Relaxed structures from a DFT study of Sr on Si's site in SiC (P63mc)

They can include metastable forms and reference structures, such as a clean host or a free molecule. Learned potentials proposed many of the starting structures, and made any amorphous part.

A periodic cell (C48Si47Sr, charge +1, atomic moments summing to 2 μB), relaxed in r2SCAN:
96
Lattice="0 0 10.0772 9.2335 5.3309 0 0 10.6619 0" pbc="T T T"
Si 6.159 5.333 -0.001
C 1.899 2.873 1.739
C 7.332 8.207 1.739
C 0.001 10.244 1.739
C 6.171 5.34 1.891
C 3.121 5.364 1.88
C 1.546 7.941 1.879
C 4.556 8.015 1.88
C 9.232 10.647 1.89
C 3.064 10.668 1.889
C 6.11 10.697 1.878
C 4.665 13.348 1.879
C 7.681 13.266 1.88
Si 4.629 4.45 2.522
Si 1.584 4.507 2.52
Si 3.074 7.108 2.525
Si 6.072 7.118 2.519
Sr 9.227 7.105 2.491
Si 1.57 9.701 2.519
Si 4.6 9.779 2.519
Si 7.647 9.838 2.519
Si 3.155 12.445 2.521
Si 6.153 12.436 2.525
Si 9.23 12.423 2.519
Si 7.662 15.027 2.519
C 3.079 1.782 4.413
C 1.543 4.441 4.413
C 4.621 4.445 4.412
C 3.076 7.107 4.408
C 6.154 7.112 4.413
C 1.535 9.77 4.412
C 4.612 9.774 4.41
C 7.69 9.772 4.412
C 6.154 12.438 4.408
C 9.232 12.435 4.41
C 7.697 15.101 4.413
C 0 1.777 4.827
Si 4.625 2.671 5.037
Si 0 5.33 5.037
Si 3.087 5.336 5.037
Si 6.158 5.332 5.038
Si 1.539 7.986 5.034
Si 4.607 8 5.036
Si 3.077 10.662 5.037
Si 6.147 10.667 5.034
Si 7.693 13.317 5.036
Si 1.578 2.688 5.104
Si 7.657 8.019 5.102
Si 0.001 10.618 5.103
C 0.001 5.327 6.923
C 3.087 5.34 6.916
C 6.16 5.333 6.924
C 1.543 7.984 6.915
C 4.604 7.999 6.915
C 3.075 10.664 6.923
C 6.147 10.671 6.915
C 4.629 13.33 6.916
C 7.691 13.315 6.915
C 1.567 2.681 6.983
C 7.668 8.012 6.982
C 0.001 10.631 6.982
Si 0 8.842 7.548
Si 6.119 8.906 7.547
Si 0.001 3.56 7.566
Si 3.116 3.575 7.55
Si 1.544 6.212 7.551
Si 4.622 6.227 7.552
Si 7.691 6.217 7.567
Si 3.069 8.885 7.551
Si 1.545 11.547 7.566
Si 7.691 11.542 7.551
Si 4.613 11.558 7.551
Si 6.166 14.216 7.552
C 3.13 3.584 9.421
C 1.545 6.205 9.447
C 4.628 6.232 9.448
C 0 8.825 9.416
C 3.062 8.888 9.445
C 6.104 8.914 9.416
C 7.69 11.535 9.445
C 4.608 11.563 9.446
C 6.172 14.219 9.448
C 1.539 0.89 9.463
C 0.001 3.553 9.463
C 7.699 6.222 9.465
Si 1.588 2.694 10.003
Si 7.644 8.028 10.006
Si 0.002 10.603 10.006
Si 0 5.33 10.076
Si 3.095 5.343 10.07
Si 1.54 7.976 10.069
Si 4.595 8.006 10.069
Si 3.077 10.662 10.076
Si 6.138 10.673 10.069
Si 4.636 13.336 10.07
Si 7.693 13.304 10.07

A periodic cell (C48Si47Sr, atomic moments summing to 1.3 μB), relaxed in r2SCAN:
96
Lattice="0 0 10.0772 9.2335 5.3309 0 0 10.6619 0" pbc="T T T"
Sr 9.1 5.253 0.012
C 1.544 2.672 1.876
C 4.622 2.673 1.869
C 0.004 5.336 1.867
C 3.081 5.336 1.874
C 6.164 5.338 1.87
C 1.543 8.005 1.871
C 4.619 8.004 1.867
C 7.7 8.003 1.871
C 3.083 10.669 1.875
C 6.159 10.669 1.874
C 7.702 13.338 1.87
C 0.011 0.011 2.351
Si 3.08 1.783 2.507
Si 4.611 4.443 2.504
Si 1.542 4.45 2.504
Si 0.005 7.108 2.504
Si 3.087 7.108 2.503
Si 6.155 7.119 2.504
Si 4.622 9.779 2.504
Si 7.695 9.788 2.503
Si 6.149 12.441 2.504
Si 0.009 1.837 2.58
Si 7.653 4.424 2.593
Si 1.592 9.758 2.582
C 3.076 1.78 4.403
C 4.61 4.442 4.389
C 1.539 4.455 4.393
C 0.002 7.116 4.397
C 3.088 7.106 4.389
C 6.16 7.112 4.397
C 4.624 9.773 4.392
C 7.695 9.79 4.389
C 6.148 12.44 4.389
C 0.001 1.812 4.465
C 7.67 4.433 4.467
C 1.566 9.762 4.466
Si 1.55 2.689 5.042
Si 4.614 2.669 5.025
Si 0.002 5.338 5.023
Si 3.078 5.333 5.019
Si 6.131 5.333 5.03
Si 1.558 7.982 5.028
Si 4.62 8.001 5.023
Si 7.688 8.025 5.027
Si 3.1 10.665 5.041
Si 6.155 10.667 5.018
Si 7.68 13.311 5.03
Si 0.003 0.006 5.064
C 1.545 2.689 6.904
C 4.616 2.669 6.913
C -0.001 5.335 6.91
C 3.076 5.332 6.9
C 6.123 5.33 6.893
C 1.563 7.976 6.889
C 4.617 8 6.91
C 7.686 8.033 6.889
C 3.099 10.661 6.904
C 6.152 10.666 6.9
C 7.673 13.305 6.893
C 9.227 5.33 6.995
Si 0.004 3.555 7.537
Si 6.156 3.558 7.529
Si 1.545 6.209 7.543
Si 4.6 6.227 7.542
Si 7.63 6.264 7.496
Si 0.003 8.811 7.494
Si 3.078 8.893 7.536
Si 6.147 8.9 7.544
Si 7.689 11.536 7.542
Si 1.593 0.923 7.561
Si 3.084 3.563 7.551
Si 4.625 11.557 7.551
C 1.794 1.039 9.346
C 7.308 6.463 9.282
C 0.015 8.428 9.281
C 0.004 3.546 9.435
C 3.116 3.593 9.443
C 6.18 3.573 9.431
C 1.56 6.163 9.437
C 4.549 6.242 9.436
C 3.07 8.899 9.434
C 6.113 8.939 9.438
C 7.678 11.486 9.437
C 4.666 11.57 9.443
Si 1.584 2.679 10.043
Si 3.11 10.701 10.043
Si 4.623 2.674 10.056
Si 0.004 5.316 10.055
Si 3.076 5.323 10.07
Si 6.063 5.356 10.051
Si 1.585 7.925 10.052
Si 4.604 8.013 10.055
Si 7.651 8.075 10.051
Si 6.144 10.671 10.069
Si 7.664 13.239 10.051

A periodic cell (C92Si91Sr, charge -2), relaxed in r2SCAN:
184
Lattice="1.5389 7.9964 10.0772 10.7724 7.9964 0 -9.2335 10.6619 0" pbc="T T T"
Si 0.001 5.321 0.004
Si -3.095 5.368 0.009
Si 3.096 5.366 0.012
Si -4.633 8.011 0.001
Si -1.541 7.992 0.007
Si 1.522 7.996 0.008
Si 4.581 8.004 0.012
Si -3.044 10.647 0.01
Si 0.01 10.656 0.006
Si 3.078 10.657 0.007
Si 6.155 10.66 0.002
Si -4.609 13.335 0.003
Si -1.556 13.291 0.008
Si 4.64 13.299 0.011
C 1.539 2.665 1.892
C -0.002 5.329 1.895
C 3.08 5.342 1.9
C -4.623 8.001 1.892
C -1.541 7.995 1.896
C 1.534 7.996 1.895
C 4.609 7.996 1.9
C 7.699 7.995 1.888
C -6.157 10.664 1.893
C -3.071 10.655 1.899
C 0.005 10.66 1.895
C 3.079 10.662 1.896
C 6.16 10.659 1.895
C 9.234 10.659 1.889
C -4.616 13.325 1.895
C -1.547 13.319 1.896
C 1.54 13.329 1.89
C 4.627 13.323 1.898
C 7.691 13.336 1.896
C -3.074 15.992 1.888
C 0.001 15.992 1.889
C 3.076 15.994 1.891
C 1.54 18.658 2.326
Si -1.544 4.435 2.52
Si 1.541 4.438 2.523
Si -3.086 7.111 2.523
Si 0 7.106 2.53
Si 3.072 7.113 2.538
Si 6.161 7.109 2.517
Si -4.621 9.778 2.526
Si -1.535 9.772 2.528
Si 1.541 9.769 2.53
Si 4.62 9.774 2.524
Si 7.702 9.767 2.525
Si -6.162 12.437 2.527
Si -3.081 12.432 2.529
Si 0 12.442 2.517
Si 3.079 12.444 2.518
Si 6.16 12.435 2.529
Si -4.613 15.103 2.518
Si -1.533 15.103 2.52
Si 1.539 15.112 2.523
Si 4.611 15.106 2.523
Si 10.773 9.777 2.594
Si -0.001 17.766 2.591
Si 3.082 17.768 2.593
C 1.542 4.45 4.417
C -0.001 7.107 4.423
C 3.072 7.113 4.428
C -4.607 9.774 4.425
C -1.534 9.771 4.416
C 1.541 9.772 4.422
C 4.616 9.775 4.414
C 7.696 9.768 4.428
C -6.159 12.437 4.431
C -3.079 12.432 4.424
C 0.002 12.448 4.406
C 3.078 12.45 4.407
C 6.154 12.433 4.424
C 9.219 12.44 4.411
C -4.608 15.1 4.407
C -1.542 15.095 4.417
C 1.539 15.111 4.425
C 4.619 15.099 4.42
C 7.683 15.103 4.411
C -3.079 17.764 4.408
C -0.046 17.741 4.481
C 3.126 17.743 4.484
C 1.54 20.49 4.485
Si -0.012 5.324 5.032
Si -1.549 7.989 5.032
Si 4.624 7.991 5.031
Si -3.069 10.657 5.049
Si 0.004 10.674 5.03
Si 3.077 10.675 5.03
Si 6.154 10.655 5.05
Si -4.616 13.325 5.045
Si -1.54 13.325 5.042
Si 1.539 13.334 5.042
Si 4.617 13.327 5.044
Si 7.689 13.328 5.044
Si -6.144 15.99 5.031
Si -3.075 15.99 5.04
Si 6.152 15.994 5.046
Si 1.539 18.658 4.996
Si 1.535 7.997 5.087
Si 9.226 10.672 5.068
Si -0.01 15.982 5.065
Si 3.087 15.983 5.067
Si -1.552 18.651 5.066
Si 4.631 18.655 5.069
Si 3.082 21.342 5.071
C -3.071 10.659 6.938
C 0 10.691 6.893
C 3.079 10.693 6.894
C 6.15 10.66 6.94
C -4.609 13.322 6.932
C -1.54 13.332 6.93
C 1.54 13.333 6.931
C 4.618 13.333 6.931
C 7.685 13.324 6.933
C 10.747 13.307 6.897
C -6.129 15.976 6.896
C -3.073 15.992 6.929
C 0.001 15.983 6.949
C 3.074 15.985 6.949
C 6.147 15.999 6.932
C 9.207 15.976 6.895
C -4.592 18.648 6.896
C -1.542 18.659 6.947
C 1.544 18.658 6.92
C -0.013 21.319 6.949
C 1.538 7.995 6.99
C 4.628 18.663 6.952
C 3.087 21.33 6.954
Si -0.07 8.925 7.544
Si 3.147 8.927 7.547
Si 1.539 11.549 7.55
Si -7.695 16.798 7.546
Si -4.619 16.886 7.549
Si 7.689 11.547 7.573
Si -1.535 11.556 7.572
Si 4.614 11.557 7.573
Si -3.077 14.219 7.563
Si 0 14.211 7.569
Si 3.078 14.213 7.572
Si 6.153 14.224 7.564
Si 9.234 14.214 7.55
Si -1.538 16.88 7.567
Si 1.536 16.887 7.563
Si 4.609 16.881 7.57
Si 7.692 16.877 7.572
Si -3.076 19.544 7.58
Si 0.005 19.536 7.564
Si 3.078 19.545 7.565
Si 6.166 19.546 7.574
Si 1.533 22.206 7.577
Si 4.628 22.211 7.579
C 3.453 9.105 9.299
C 10.395 17.1 9.295
C 3.076 24.443 9.299
C 1.539 11.544 9.447
C 9.243 14.218 9.446
C -4.627 16.894 9.447
C -1.578 11.628 9.465
C 4.655 11.627 9.467
C -3.087 14.238 9.458
C 0.003 14.216 9.463
C 3.076 14.219 9.465
C 6.164 14.238 9.459
C -1.539 16.87 9.461
C 1.53 16.879 9.46
C 4.587 16.879 9.462
C 7.614 16.88 9.466
C -2.993 19.546 9.471
C 0.015 19.519 9.461
C 3.084 19.533 9.459
C 6.162 19.53 9.464
C 1.498 22.137 9.467
C 4.665 22.141 9.47
C -1.535 22.215 9.463
Sr 1.537 7.999 10.049
Si -0.059 10.699 10.055
Si 3.136 10.7 10.057
Si 7.704 13.335 10.076
Si 9.175 16.024 10.054
Si -4.557 18.695 10.058
Si 3.081 21.311 10.076
Si 1.537 23.917 10.055
Si 4.618 23.922 10.056

A periodic cell (C92Si91Sr, atomic moments summing to 1.3 μB), relaxed in r2SCAN:
184
Lattice="1.5389 7.9964 10.0772 10.7724 7.9964 0 -9.2335 10.6619 0" pbc="T T T"
Si -1.593 2.732 0.007
Si 1.584 2.75 0.016
Si -0.002 5.334 0.006
Si 6.156 5.335 0.001
Si -3.092 5.365 0.008
Si 3.09 5.364 0.011
Si -4.619 8.002 0.004
Si -1.539 7.993 0.007
Si 1.524 7.996 0.007
Si 4.579 8 0.011
Si 7.614 8.008 0.007
Si -3.046 10.648 0.009
Si -6.06 10.666 0.017
Si 0.008 10.654 0.006
Si 3.074 10.656 0.007
Si 6.148 10.663 0.003
Si -4.602 13.338 0.005
Si -1.555 13.297 0.008
Si 1.541 13.307 0.002
Si 4.637 13.3 0.009
Si -0.044 15.912 0.014
Si 3.119 15.911 0.014
C 1.538 2.668 1.897
C -0.003 5.331 1.895
C 3.08 5.338 1.898
C -4.622 8 1.891
C -1.54 7.994 1.897
C 1.534 7.995 1.895
C 4.608 7.994 1.898
C 7.694 7.994 1.893
C -6.155 10.663 1.898
C -3.073 10.656 1.895
C 0.004 10.659 1.895
C 3.075 10.66 1.895
C 6.155 10.659 1.891
C 9.232 10.663 1.894
C -4.615 13.325 1.891
C -1.543 13.322 1.893
C 1.539 13.328 1.888
C 4.622 13.324 1.894
C 7.689 13.333 1.893
C -3.075 15.992 1.887
C -0.001 15.992 1.896
C 3.079 15.993 1.896
C 1.539 18.658 2.201
Si -1.546 4.442 2.523
Si 1.539 4.445 2.526
Si -3.085 7.109 2.521
Si 0 7.109 2.529
Si 3.07 7.112 2.533
Si 6.156 7.106 2.52
Si -4.615 9.774 2.531
Si -1.536 9.771 2.525
Si 1.538 9.768 2.529
Si 4.616 9.773 2.52
Si 7.695 9.771 2.524
Si -6.156 12.44 2.528
Si -3.077 12.433 2.526
Si 0 12.44 2.517
Si 3.078 12.441 2.517
Si 6.156 12.435 2.525
Si -4.613 15.103 2.517
Si -1.538 15.101 2.526
Si 1.539 15.105 2.526
Si 4.616 15.103 2.527
Si 10.769 9.765 2.574
Si 0.008 17.774 2.572
Si 3.069 17.774 2.576
C 1.541 4.448 4.416
C 0.001 7.109 4.428
C 3.073 7.112 4.43
C -4.61 9.774 4.423
C -1.537 9.772 4.414
C 1.54 9.77 4.428
C 4.617 9.775 4.412
C 7.695 9.769 4.421
C -6.157 12.437 4.425
C -3.077 12.434 4.419
C 0.002 12.447 4.407
C 3.077 12.449 4.406
C 6.153 12.435 4.419
C 9.22 12.44 4.411
C -4.608 15.099 4.406
C -1.541 15.098 4.417
C 1.539 15.109 4.422
C 4.618 15.101 4.418
C 7.684 15.102 4.409
C -3.077 17.763 4.409
C -0.031 17.75 4.463
C 3.111 17.752 4.466
C 1.539 20.474 4.466
Si -0.012 5.322 5.024
Si -1.553 7.991 5.025
Si 4.628 7.992 5.021
Si -3.073 10.659 5.044
Si -0.001 10.675 5.024
Si 3.08 10.677 5.021
Si 6.157 10.658 5.042
Si -4.615 13.323 5.04
Si -1.54 13.327 5.039
Si 1.539 13.334 5.039
Si 4.617 13.33 5.039
Si 7.687 13.328 5.04
Si -6.143 15.985 5.022
Si -3.075 15.99 5.038
Si 6.151 15.994 5.043
Si 1.539 18.658 5.02
Si 1.537 7.996 5.071
Si 9.227 10.667 5.056
Si -0.007 15.987 5.059
Si 3.083 15.988 5.059
Si -1.545 18.653 5.055
Si 4.626 18.655 5.062
Si 3.08 21.333 5.058
C -3.072 10.659 6.934
C -0.003 10.692 6.897
C 3.084 10.696 6.896
C 6.154 10.663 6.933
C -4.608 13.319 6.927
C -1.54 13.334 6.927
C 1.54 13.33 6.93
C 4.618 13.337 6.927
C 7.689 13.326 6.931
C 10.748 13.305 6.898
C -6.129 15.972 6.897
C -3.075 15.993 6.928
C 0 15.984 6.944
C 3.073 15.986 6.943
C 6.146 15.997 6.929
C 9.206 15.98 6.897
C -4.586 18.651 6.896
C -1.536 18.655 6.938
C 1.543 18.656 6.927
C 4.625 18.66 6.946
C -0.012 21.318 6.939
C 3.085 21.325 6.944
C 1.54 7.997 7.022
Si -0.084 8.933 7.52
Si 3.158 8.934 7.497
Si 1.538 11.555 7.548
Si 9.23 14.214 7.548
Si -7.694 16.786 7.504
Si -4.613 16.883 7.545
Si 7.692 11.55 7.566
Si -1.543 11.565 7.562
Si 4.625 11.569 7.557
Si -3.077 14.219 7.559
Si 0 14.213 7.565
Si 3.077 14.216 7.566
Si 6.154 14.224 7.56
Si -1.537 16.879 7.563
Si 1.536 16.883 7.563
Si 4.608 16.88 7.566
Si 7.681 16.88 7.562
Si -3.059 19.547 7.561
Si 0.006 19.538 7.561
Si 3.078 19.542 7.563
Si 6.163 19.543 7.567
Si 1.53 22.194 7.56
Si 4.631 22.197 7.561
C 3.493 9.127 9.306
C 10.387 17.104 9.316
C 3.078 24.409 9.31
C 1.537 11.544 9.45
C 9.241 14.221 9.448
C -4.627 16.892 9.447
C -1.577 11.615 9.457
C 4.654 11.608 9.454
C -3.087 14.233 9.454
C 0 14.217 9.46
C 3.076 14.216 9.462
C 6.161 14.232 9.456
C -1.539 16.874 9.459
C 1.531 16.879 9.459
C 4.591 16.879 9.459
C 7.623 16.882 9.457
C 0.012 19.528 9.457
C 3.08 19.534 9.457
C 6.156 19.533 9.459
C -3.008 19.552 9.457
C 1.511 22.149 9.454
C 4.65 22.15 9.455
C -1.532 22.217 9.458
Sr 1.561 7.994 9.904

A periodic cell (C92Si91Sr, charge +2, atomic moments summing to 2.5 μB), relaxed in r2SCAN:
184
Lattice="1.5389 7.9964 10.0772 10.7724 7.9964 0 -9.2335 10.6619 0" pbc="T T T"
Si -1.582 2.762 0.019
Si 1.581 2.763 0.022
Si 0 5.343 0.011
Si 6.149 5.329 0.006
Si -3.088 5.361 0.011
Si 3.089 5.362 0.014
Si -4.61 7.996 0.008
Si -1.536 7.992 0.014
Si 1.528 7.996 0.013
Si 4.584 7.997 0.014
Si 7.592 7.985 0.019
Si -3.048 10.647 0.015
Si -6.052 10.653 0.023
Si 0.008 10.653 0.013
Si 3.074 10.655 0.013
Si 6.142 10.667 0.009
Si -4.602 13.337 0.01
Si -1.554 13.3 0.012
Si 1.541 13.306 0.009
Si 4.636 13.303 0.012
Si -0.061 15.907 0.021
Si 3.139 15.909 0.021
C 1.539 2.668 1.9
C -0.001 5.332 1.9
C 3.082 5.337 1.9
C -4.619 7.997 1.894
C -1.539 7.993 1.902
C 1.537 7.996 1.901
C 4.611 7.994 1.9
C 7.696 7.994 1.897
C -6.154 10.662 1.902
C -3.072 10.657 1.898
C 0.004 10.66 1.9
C 3.075 10.659 1.9
C 6.155 10.658 1.894
C 9.233 10.662 1.898
C -4.616 13.324 1.895
C -1.54 13.323 1.895
C 1.54 13.33 1.892
C 4.619 13.323 1.895
C 7.689 13.328 1.894
C -3.076 15.991 1.89
C -0.001 15.992 1.899
C 3.08 15.994 1.899
C 1.54 18.659 2.334
Si -1.546 4.456 2.529
Si 1.542 4.457 2.532
Si -3.08 7.107 2.525
Si 0.003 7.113 2.533
Si 3.071 7.112 2.537
Si 6.144 7.101 2.529
Si -4.602 9.768 2.537
Si -1.533 9.77 2.529
Si 1.539 9.769 2.534
Si 4.614 9.773 2.527
Si 7.687 9.775 2.534
Si -6.149 12.443 2.537
Si -3.075 12.434 2.53
Si 0.002 12.438 2.524
Si 3.078 12.437 2.524
Si 6.154 12.435 2.53
Si -4.614 15.102 2.523
Si -1.548 15.093 2.533
Si 1.54 15.098 2.535
Si 4.627 15.094 2.533
Si 10.772 9.839 2.604
Si -0.054 17.736 2.603
Si 3.135 17.738 2.606
C 1.541 4.445 4.419
C 0.002 7.109 4.434
C 3.073 7.111 4.437
C -4.613 9.773 4.425
C -1.539 9.772 4.418
C 1.539 9.769 4.436
C 4.618 9.774 4.417
C 7.694 9.769 4.424
C -6.155 12.438 4.428
C -3.076 12.435 4.42
C 0.003 12.447 4.412
C 3.077 12.447 4.412
C 6.153 12.435 4.421
C 9.222 12.438 4.415
C -4.608 15.099 4.41
C -1.538 15.101 4.422
C 1.539 15.108 4.426
C 4.616 15.102 4.421
C 7.685 15.1 4.413
C -3.075 17.765 4.414
C -0.018 17.757 4.478
C 3.099 17.759 4.48
C 1.539 20.459 4.479
Si -0.011 5.323 5.027
Si -1.554 7.992 5.024
Si 4.627 7.994 5.026
Si -3.074 10.661 5.045
Si -0.003 10.675 5.024
Si 3.081 10.675 5.024
Si 6.153 10.661 5.046
Si -4.609 13.325 5.044
Si -1.538 13.326 5.043
Si 1.54 13.33 5.044
Si 4.616 13.328 5.043
Si 7.685 13.327 5.044
Si -6.141 15.985 5.026
Si -3.075 15.989 5.044
Si 6.152 15.991 5.046
Si 1.537 7.997 5.067
Si 9.218 10.67 5.064
Si -0.004 15.976 5.069
Si 3.082 15.978 5.069
Si -1.552 18.66 5.064
Si 1.54 18.658 5.069
Si 4.634 18.662 5.07
Si 3.091 21.335 5.064
C -3.075 10.66 6.934
C -0.004 10.69 6.903
C 3.083 10.691 6.903
C 6.155 10.662 6.936
C -4.609 13.32 6.931
C -1.54 13.334 6.929
C 1.54 13.329 6.935
C 4.619 13.335 6.93
C 7.691 13.327 6.933
C 10.751 13.308 6.904
C -6.133 15.975 6.903
C -3.076 15.993 6.932
C 0 15.986 6.949
C 3.074 15.987 6.948
C 6.147 15.995 6.931
C 9.208 15.983 6.903
C -4.591 18.651 6.904
C -1.536 18.654 6.942
C 1.542 18.657 6.95
C 4.623 18.66 6.95
C -0.01 21.318 6.943
C 3.083 21.325 6.945
C 1.539 7.998 7.041
Si -0.073 8.928 7.494
Si 3.151 8.929 7.496
Si 1.539 11.556 7.548
Si 9.228 14.214 7.545
Si -7.694 16.798 7.494
Si -4.612 16.881 7.546
Si -1.548 11.566 7.553
Si 4.626 11.567 7.555
Si 7.691 11.552 7.567
Si -3.078 14.218 7.561
Si 0 14.211 7.569
Si 3.079 14.213 7.569
Si 6.154 14.222 7.561
Si -1.538 16.877 7.569
Si 1.537 16.878 7.575
Si 4.61 16.879 7.57
Si 7.677 16.882 7.554
Si -3.062 19.549 7.559
Si 0.002 19.54 7.571
Si 3.081 19.544 7.573
Si 6.162 19.545 7.569
Si 1.531 22.195 7.557
Si 4.631 22.197 7.558
C 3.468 9.112 9.321
C 10.384 17.107 9.319
C 3.077 24.429 9.32
C 9.242 14.22 9.45
C 1.539 11.544 9.454
C -1.575 11.596 9.452
C 4.652 11.598 9.455
C -3.085 14.226 9.457
C 0.001 14.214 9.463
C 3.078 14.215 9.464
C 6.163 14.228 9.457
C -4.625 16.889 9.452
C -1.537 16.875 9.463
C 1.534 16.877 9.466
C 4.6 16.879 9.463
C 7.638 16.889 9.453
C 0.009 19.532 9.463
C 3.08 19.536 9.464
C 6.153 19.536 9.462
C -3.019 19.556 9.457
C -1.532 22.215 9.46
C 1.521 22.157 9.453
C 4.64 22.16 9.454
Sr 1.541 7.999 10.043

A periodic cell (C92Si91Sr, charge -1, atomic moments summing to 0.6 μB), relaxed in r2SCAN:
184
Lattice="1.5389 7.9964 10.0772 10.7724 7.9964 0 -9.2335 10.6619 0" pbc="T T T"
Si -0.003 5.326 0.004
Si 6.154 5.34 -0.001
Si -3.095 5.366 0.008
Si 3.091 5.363 0.01
Si -4.627 8.011 0.003
Si -1.543 7.994 0.007
Si 1.521 7.996 0.007
Si 4.581 8.005 0.011
Si -3.052 10.652 0.01
Si 0.007 10.654 0.008
Si 3.077 10.655 0.007
Si 6.158 10.664 0.003
Si -4.618 13.336 0.002
Si -1.565 13.291 0.006
Si 1.54 13.302 0.001
Si 4.642 13.298 0.01
Si -0.061 15.895 0.008
Si 3.135 15.9 0.01
C 1.536 2.669 1.892
C -0.004 5.332 1.895
C 3.078 5.342 1.899
C -4.625 8.003 1.892
C -1.542 7.996 1.897
C 1.532 7.997 1.896
C 4.607 7.998 1.899
C 7.696 7.998 1.889
C -6.159 10.666 1.894
C -3.074 10.657 1.898
C 0.002 10.66 1.897
C 3.076 10.662 1.896
C 6.157 10.663 1.894
C 9.231 10.664 1.89
C -4.619 13.327 1.892
C -1.546 13.323 1.892
C 1.537 13.328 1.887
C 4.621 13.326 1.895
C 7.688 13.338 1.895
C -3.076 15.996 1.887
C 0 15.995 1.891
C 3.074 15.997 1.894
C 1.538 18.666 2.261
Si -1.548 4.439 2.516
Si 1.539 4.439 2.519
Si -3.086 7.112 2.524
Si -0.002 7.108 2.528
Si 3.071 7.113 2.534
Si 6.157 7.113 2.518
Si -4.622 9.78 2.527
Si -1.539 9.772 2.528
Si 1.539 9.769 2.531
Si 4.619 9.775 2.524
Si 7.699 9.772 2.525
Si -6.165 12.441 2.525
Si -3.083 12.435 2.526
Si -0.003 12.44 2.519
Si 3.078 12.441 2.52
Si 6.158 12.437 2.527
Si -4.616 15.104 2.514
Si -1.542 15.103 2.525
Si 1.537 15.106 2.526
Si 4.615 15.106 2.529
Si 10.77 9.777 2.575
Si -0.001 17.78 2.586
Si 3.076 17.782 2.586
C 1.54 4.447 4.413
C -0.003 7.107 4.424
C 3.07 7.111 4.428
C -4.611 9.775 4.423
C -1.537 9.772 4.416
C 1.538 9.768 4.427
C 4.615 9.775 4.415
C 7.692 9.768 4.425
C -6.16 12.437 4.427
C -3.078 12.432 4.419
C -0.001 12.447 4.407
C 3.074 12.447 4.408
C 6.151 12.435 4.422
C 9.215 12.44 4.408
C -4.608 15.097 4.404
C -1.542 15.098 4.418
C 1.536 15.111 4.423
C 4.615 15.1 4.421
C 7.681 15.104 4.412
C -3.082 17.766 4.409
C -0.04 17.747 4.472
C 3.115 17.748 4.475
C 1.535 20.482 4.472
Si -0.016 5.319 5.017
Si -1.552 7.99 5.032
Si 4.62 7.993 5.032
Si -3.073 10.657 5.047
Si 0 10.672 5.032
Si 3.076 10.672 5.033
Si 6.152 10.657 5.048
Si -4.616 13.321 5.038
Si -1.541 13.325 5.042
Si 1.537 13.332 5.042
Si 4.614 13.326 5.044
Si 7.685 13.329 5.041
Si -6.144 15.985 5.017
Si -3.078 15.992 5.037
Si 6.15 15.995 5.045
Si 1.537 18.661 5.007
Si 1.534 7.994 5.079
Si 9.223 10.669 5.058
Si -0.011 15.986 5.063
Si 3.083 15.986 5.064
Si -1.553 18.653 5.061
Si 4.627 18.656 5.065
Si 3.077 21.335 5.059
C -3.072 10.658 6.937
C -0.002 10.688 6.897
C 3.075 10.687 6.899
C 6.147 10.66 6.939
C -4.607 13.317 6.927
C -1.541 13.332 6.928
C 1.537 13.332 6.93
C 4.613 13.332 6.931
C 7.684 13.324 6.931
C 10.743 13.297 6.89
C -6.128 15.964 6.89
C -3.077 15.992 6.926
C -0.003 15.985 6.946
C 3.072 15.986 6.947
C 6.144 15.996 6.931
C 9.206 15.978 6.9
C -4.598 18.649 6.901
C -1.544 18.658 6.943
C 1.539 18.656 6.925
C 4.625 18.661 6.948
C -0.019 21.316 6.942
C 3.084 21.322 6.947
C 1.534 7.985 7.006
Si 9.228 14.214 7.545
Si -7.696 16.79 7.475
Si -4.618 16.885 7.545
Si -0.078 8.929 7.552
Si 3.145 8.928 7.558
Si 7.684 11.548 7.569
Si -1.538 11.558 7.571
Si 1.537 11.55 7.554
Si 4.611 11.558 7.572
Si -3.077 14.219 7.56
Si -0.002 14.214 7.57
Si 3.074 14.214 7.571
Si 6.149 14.222 7.563
Si -1.541 16.881 7.565
Si 1.534 16.884 7.564
Si 4.607 16.88 7.569
Si 7.685 16.877 7.569
Si -3.076 19.545 7.576
Si 0.001 19.535 7.561
Si 3.075 19.539 7.563
Si 6.164 19.541 7.57
Si 1.525 22.19 7.555
Si 4.631 22.193 7.559
C 3.4 9.085 9.329
C 10.431 17.09 9.319
C 3.078 24.333 9.274
C 1.536 11.552 9.449
C 9.244 14.223 9.445
C -4.632 16.897 9.447
C -1.574 11.625 9.463
C 4.646 11.62 9.465
C -3.09 14.239 9.455
C -0.001 14.22 9.463
C 3.074 14.22 9.464
C 6.161 14.239 9.457
C -1.543 16.875 9.46
C 1.527 16.88 9.46
C 4.587 16.88 9.462
C 7.619 16.882 9.463
C -3.006 19.547 9.467
C 0.013 19.524 9.459
C 3.081 19.531 9.459
C 6.159 19.532 9.462
C 1.506 22.137 9.452
C 4.651 22.141 9.455
C -1.539 22.217 9.462
Sr 3.062 26.519 9.985
Si -0.05 10.702 10.062
Si 3.12 10.697 10.065
Si 9.175 16.034 10.063
Si -4.568 18.703 10.068
